Relaxed surfaces of IrGaV2O8 (C2/m)

Miller indices refer to the conventional cell with roughly a = 8.3 Å, b = 5.6 Å, c = 6.2 Å, beta = 89.9°. A slab's termination, or an adsorbate's site, needn't be the most stable one. Unless it was free, the lattice is the bulk crystal's, which may come from another functional.

A (101) slab with H2O added as an adsorbate (6 Ga, 2 H, 6 Ir, 49 O and 12 V atoms), relaxed in r2SCAN+U with the first 18 atoms held:
75
Lattice="-11.1253 0 0 -5.5626 -10.3259 0 0 0 21.8282" pbc="T T F"
O -8.348 -5.044 5.987
O -2.786 -5.042 5.987
O -12.49 -2.597 6.102
O -9.766 -2.599 6.101
O -6.928 -2.598 6.101
O -4.203 -2.599 6.101
O -8.349 -0.013 6.062
O -2.788 -0.013 6.062
V -8.348 -1.745 6.569
V -2.785 -1.745 6.569
Ir -11.128 -3.579 7.149
Ir -5.566 -3.579 7.147
Ga -13.909 -9.031 7.269
Ga -8.348 -9.03 7.269
O -13.907 -7.254 7.451
O -8.348 -7.254 7.455
V -13.91 -5.51 7.489
V -8.347 -5.51 7.489
O -8.356 -1.706 8.246
O -2.796 -1.716 8.247
O -12.419 -4.802 8.256
O -9.827 -4.788 8.257
O -6.865 -4.787 8.257
O -4.275 -4.795 8.251
O -11.154 -2.267 8.495
O -5.567 -2.266 8.489
O -15.231 -9.579 8.551
O -12.59 -9.585 8.554
O -9.659 -9.594 8.563
O -7.037 -9.606 8.561
O -5.592 -7.188 8.643
O -11.108 -7.185 8.665
V -11.122 -8.754 9.165
V -5.576 -8.752 9.157
Ga -5.576 -5.502 9.635
Ga -11.107 -5.502 9.652
Ir -2.787 -0.358 9.682
Ir -8.354 -0.334 9.661
V -11.153 -2.26 10.173
V -5.576 -2.261 10.166
O -11.088 -3.836 10.66
O -5.59 -3.833 10.66
O -11.125 -8.753 10.842
O -5.558 -8.738 10.834
O -9.685 -1.404 10.77
O -7.042 -1.42 10.767
O -4.124 -1.417 10.804
O -1.489 -1.446 10.804
O -12.398 -6.248 11.037
O -4.261 -6.233 10.982
O -13.901 -9.288 11.078
O -8.328 -9.266 11.05
O -9.808 -6.219 11.064
O -6.859 -6.205 11.058
O -2.73 -3.803 11.333
V -13.899 -5.467 11.674
V -8.337 -5.482 11.837
O -8.353 -3.737 11.893
Ga -2.866 -2.077 12.097
Ga -8.367 -1.955 12.052
Ir -11.101 -7.43 12.174
Ir -5.548 -7.404 12.155
V -8.307 -9.241 12.728
V -13.898 -9.234 12.752
O -12.489 -8.365 13.23
O -9.746 -8.415 13.222
O -6.897 -8.372 13.219
O -15.296 -8.344 13.218
O -2.697 -0.623 13.205
O -8.333 -5.956 13.339
O -13.977 -5.554 13.283
O -8.348 -0.643 13.263
O -3.641 -3.03 13.702
H -3.388 -3.986 13.789
H -3.464 -2.552 14.519

A (101) slab with H2O added as an adsorbate (6 Ga, 2 H, 6 Ir, 49 O and 12 V atoms), relaxed in r2SCAN+U with the first 18 atoms held:
75
Lattice="-11.1253 0 0 -5.5626 -10.3259 0 0 0 21.8282" pbc="T T F"
O -8.348 -5.044 5.987
O -2.786 -5.042 5.987
O -12.49 -2.597 6.102
O -9.766 -2.599 6.101
O -6.928 -2.598 6.101
O -4.203 -2.599 6.101
O -8.349 -0.013 6.062
O -2.788 -0.013 6.062
V -8.348 -1.745 6.569
V -2.785 -1.745 6.569
Ir -11.128 -3.579 7.149
Ir -5.566 -3.579 7.147
Ga -13.909 -9.031 7.269
Ga -8.348 -9.03 7.269
O -13.907 -7.254 7.451
O -8.348 -7.254 7.455
V -13.91 -5.51 7.489
V -8.347 -5.51 7.489
O -8.347 -1.708 8.246
O -2.787 -1.708 8.247
O -12.424 -4.791 8.261
O -9.832 -4.79 8.262
O -6.863 -4.791 8.258
O -4.268 -4.79 8.257
O -11.128 -2.263 8.486
O -5.565 -2.263 8.484
O -15.222 -9.587 8.558
O -12.59 -9.582 8.558
O -9.668 -9.581 8.56
O -7.036 -9.587 8.557
O -11.127 -7.172 8.684
O -5.564 -7.172 8.697
V -5.566 -8.756 9.177
V -11.129 -8.745 9.174
Ga -11.13 -5.498 9.668
Ga -5.566 -5.508 9.665
Ir -8.343 -0.34 9.663
Ir -2.79 -0.34 9.663
V -11.129 -2.257 10.161
V -5.566 -2.264 10.16
O -11.13 -3.828 10.661
O -5.567 -3.835 10.655
O -5.566 -8.764 10.828
O -9.662 -1.423 10.769
O -7.029 -1.428 10.774
O -4.105 -1.425 10.775
O -1.47 -1.422 10.768
O -11.131 -8.743 10.85
O -13.903 -9.301 11.085
O -8.355 -9.3 11.084
O -12.428 -6.211 11.085
O -9.831 -6.208 11.088
O -6.872 -6.199 11.089
O -4.263 -6.198 11.089
V -13.907 -5.493 11.86
V -8.35 -5.496 11.864
O -8.356 -3.754 11.895
O -2.776 -3.752 11.882
Ga -8.348 -1.972 12.054
Ga -2.785 -1.972 12.054
Ir -11.13 -7.428 12.191
Ir -5.566 -7.395 12.2
V -13.91 -9.266 12.76
V -8.349 -9.265 12.759
O -15.324 -8.417 13.236
O -12.494 -8.408 13.238
O -9.767 -8.41 13.238
O -6.937 -8.412 13.234
O -8.346 -0.674 13.275
O -2.782 -0.672 13.273
O -8.342 -5.955 13.382
O -13.904 -5.944 13.379
O -5.568 -6.008 13.744
H -6.383 -6.18 14.25
H -4.789 -6.209 14.291

A (101) slab with NH3 added as an adsorbate (6 Ga, 3 H, 6 Ir, 1 N, 48 O and 12 V atoms), relaxed in r2SCAN+U with the first 18 atoms held:
76
Lattice="-11.1253 0 0 -5.5626 -10.3259 0 0 0 21.8282" pbc="T T F"
O -8.348 -5.044 5.987
O -2.786 -5.042 5.987
O -12.49 -2.597 6.102
O -9.766 -2.599 6.101
O -6.928 -2.598 6.101
O -4.203 -2.599 6.101
O -8.349 -0.013 6.062
O -2.788 -0.013 6.062
V -8.348 -1.745 6.569
V -2.785 -1.745 6.569
Ir -11.128 -3.579 7.149
Ir -5.566 -3.579 7.147
Ga -13.909 -9.031 7.269
Ga -8.348 -9.03 7.269
O -13.907 -7.254 7.451
O -8.348 -7.254 7.455
V -13.91 -5.51 7.489
V -8.347 -5.51 7.489
O -8.348 -1.709 8.245
O -2.786 -1.708 8.246
O -12.424 -4.791 8.26
O -9.832 -4.79 8.259
O -6.864 -4.79 8.262
O -4.267 -4.79 8.261
O -11.127 -2.262 8.485
O -5.565 -2.268 8.488
O -15.222 -9.583 8.562
O -12.591 -9.587 8.554
O -9.667 -9.585 8.556
O -7.035 -9.584 8.56
O -11.13 -7.176 8.663
O -5.565 -7.162 8.724
V -5.566 -8.756 9.191
V -11.13 -8.747 9.162
Ga -11.129 -5.503 9.653
Ga -5.567 -5.507 9.68
Ir -8.343 -0.34 9.663
Ir -2.789 -0.339 9.663
V -11.128 -2.259 10.159
V -5.566 -2.265 10.163
O -11.13 -3.831 10.657
O -5.565 -3.836 10.673
O -5.566 -8.779 10.83
O -11.132 -8.745 10.838
O -9.663 -1.423 10.769
O -7.029 -1.429 10.772
O -4.106 -1.425 10.772
O -1.469 -1.423 10.766
O -13.901 -9.304 11.087
O -8.353 -9.302 11.087
O -12.426 -6.217 11.062
O -9.837 -6.217 11.057
O -6.87 -6.185 11.133
O -4.262 -6.186 11.131
V -13.886 -5.493 11.859
V -8.376 -5.495 11.857
O -8.347 -3.75 11.907
O -2.787 -3.75 11.892
Ga -8.353 -1.969 12.054
Ga -2.781 -1.969 12.05
Ir -11.131 -7.433 12.179
Ir -5.568 -7.385 12.246
V -13.904 -9.269 12.763
V -8.354 -9.269 12.762
O -15.314 -8.427 13.247
O -12.486 -8.409 13.237
O -9.775 -8.414 13.234
O -6.944 -8.427 13.25
O -8.337 -0.678 13.28
O -2.791 -0.678 13.277
O -8.416 -5.953 13.372
O -13.844 -5.935 13.38
H -5.682 -5.112 13.571
N -5.567 -6.089 13.826
H -4.676 -6.196 14.312
H -6.343 -6.345 14.435

A (101) slab with NH3 added as an adsorbate (6 Ga, 3 H, 6 Ir, 1 N, 48 O and 12 V atoms), relaxed in r2SCAN+U with the first 18 atoms held:
76
Lattice="-11.1253 0 0 -5.5626 -10.3259 0 0 0 21.8282" pbc="T T F"
O -8.348 -5.044 5.987
O -2.786 -5.042 5.987
O -12.49 -2.597 6.102
O -9.766 -2.599 6.101
O -6.928 -2.598 6.101
O -4.203 -2.599 6.101
O -8.349 -0.013 6.062
O -2.788 -0.013 6.062
V -8.348 -1.745 6.569
V -2.785 -1.745 6.569
Ir -11.128 -3.579 7.149
Ir -5.566 -3.579 7.147
Ga -13.909 -9.031 7.269
Ga -8.348 -9.03 7.269
O -13.907 -7.254 7.451
O -8.348 -7.254 7.455
V -13.91 -5.51 7.489
V -8.347 -5.51 7.489
O -8.348 -1.708 8.245
O -2.786 -1.709 8.246
O -12.424 -4.791 8.259
O -9.832 -4.789 8.259
O -6.864 -4.79 8.262
O -4.267 -4.79 8.262
O -11.128 -2.262 8.485
O -5.565 -2.267 8.487
O -15.222 -9.583 8.561
O -12.591 -9.586 8.554
O -9.667 -9.585 8.556
O -7.035 -9.584 8.56
O -11.128 -7.176 8.664
O -5.565 -7.163 8.724
V -5.566 -8.756 9.19
V -11.129 -8.747 9.163
Ga -11.129 -5.503 9.653
Ga -5.567 -5.508 9.68
Ir -8.344 -0.34 9.662
Ir -2.789 -0.34 9.662
V -11.129 -2.259 10.159
V -5.566 -2.265 10.162
O -11.13 -3.831 10.657
O -5.567 -3.836 10.672
O -5.567 -8.779 10.829
O -11.131 -8.744 10.838
O -9.663 -1.423 10.768
O -7.028 -1.428 10.77
O -4.106 -1.427 10.772
O -1.47 -1.424 10.767
O -13.902 -9.303 11.086
O -8.353 -9.303 11.086
O -12.424 -6.217 11.059
O -9.835 -6.216 11.059
O -6.87 -6.187 11.132
O -4.263 -6.186 11.132
V -13.884 -5.494 11.857
V -8.374 -5.494 11.858
O -8.346 -3.751 11.899
O -2.789 -3.751 11.897
Ga -8.352 -1.97 12.051
Ga -2.782 -1.97 12.051
Ir -11.128 -7.433 12.179
Ir -5.566 -7.387 12.245
V -13.903 -9.27 12.762
V -8.353 -9.27 12.762
O -15.314 -8.429 13.247
O -12.485 -8.411 13.235
O -9.773 -8.413 13.235
O -6.944 -8.428 13.248
O -8.335 -0.679 13.277
O -2.792 -0.679 13.278
O -13.842 -5.943 13.375
O -8.413 -5.944 13.375
H -5.578 -5.107 13.56
N -5.563 -6.088 13.823
H -6.393 -6.279 14.383
H -4.716 -6.259 14.363

A (101) slab (6 Ga, 6 Ir, 48 O and 12 V atoms), relaxed in r2SCAN+U with the first 18 atoms held:
72
Lattice="-11.1253 0 0 -5.5626 -10.3259 0 0 0 21.8282" pbc="T T F"
O -8.348 -5.044 5.987
O -2.786 -5.042 5.987
O -12.49 -2.597 6.102
O -9.766 -2.599 6.101
O -6.928 -2.598 6.101
O -4.203 -2.599 6.101
O -8.349 -0.013 6.062
O -2.788 -0.013 6.062
V -8.348 -1.745 6.569
V -2.785 -1.745 6.569
Ir -11.128 -3.579 7.149
Ir -5.566 -3.579 7.147
Ga -13.909 -9.031 7.269
Ga -8.348 -9.03 7.269
O -13.907 -7.254 7.451
O -8.348 -7.254 7.455
V -13.91 -5.51 7.489
V -8.347 -5.51 7.489
O -8.347 -1.707 8.245
O -2.785 -1.707 8.246
O -12.425 -4.792 8.259
O -9.831 -4.79 8.26
O -6.861 -4.793 8.258
O -4.269 -4.792 8.258
O -11.129 -2.264 8.488
O -5.566 -2.263 8.485
O -15.228 -9.583 8.558
O -12.594 -9.581 8.56
O -9.665 -9.584 8.558
O -7.031 -9.58 8.56
O -11.124 -7.175 8.67
O -5.561 -7.176 8.676
V -11.128 -8.746 9.168
V -5.565 -8.748 9.171
Ga -11.129 -5.503 9.664
Ga -5.566 -5.504 9.665
Ir -8.349 -0.34 9.665
Ir -2.785 -0.34 9.666
V -11.13 -2.259 10.163
V -5.567 -2.259 10.16
O -11.132 -3.83 10.659
O -5.569 -3.831 10.655
O -11.128 -8.74 10.844
O -5.565 -8.75 10.847
O -9.665 -1.424 10.772
O -7.031 -1.423 10.771
O -4.102 -1.424 10.77
O -1.468 -1.421 10.774
O -13.911 -9.299 11.085
O -8.355 -9.298 11.085
O -12.427 -6.218 11.066
O -9.835 -6.212 11.073
O -6.864 -6.218 11.071
O -4.272 -6.213 11.077
V -13.908 -5.497 11.84
V -8.347 -5.497 11.841
O -8.344 -3.754 11.871
O -2.787 -3.753 11.871
Ga -8.348 -1.978 12.061
Ga -2.787 -1.977 12.061
Ir -11.13 -7.426 12.182
Ir -5.567 -7.43 12.181
V -13.91 -9.262 12.761
V -8.352 -9.262 12.762
O -15.328 -8.407 13.229
O -12.49 -8.411 13.228
O -9.766 -8.399 13.233
O -6.928 -8.417 13.224
O -13.902 -5.962 13.344
O -8.342 -5.963 13.344
O -8.347 -0.669 13.267
O -2.793 -0.669 13.268
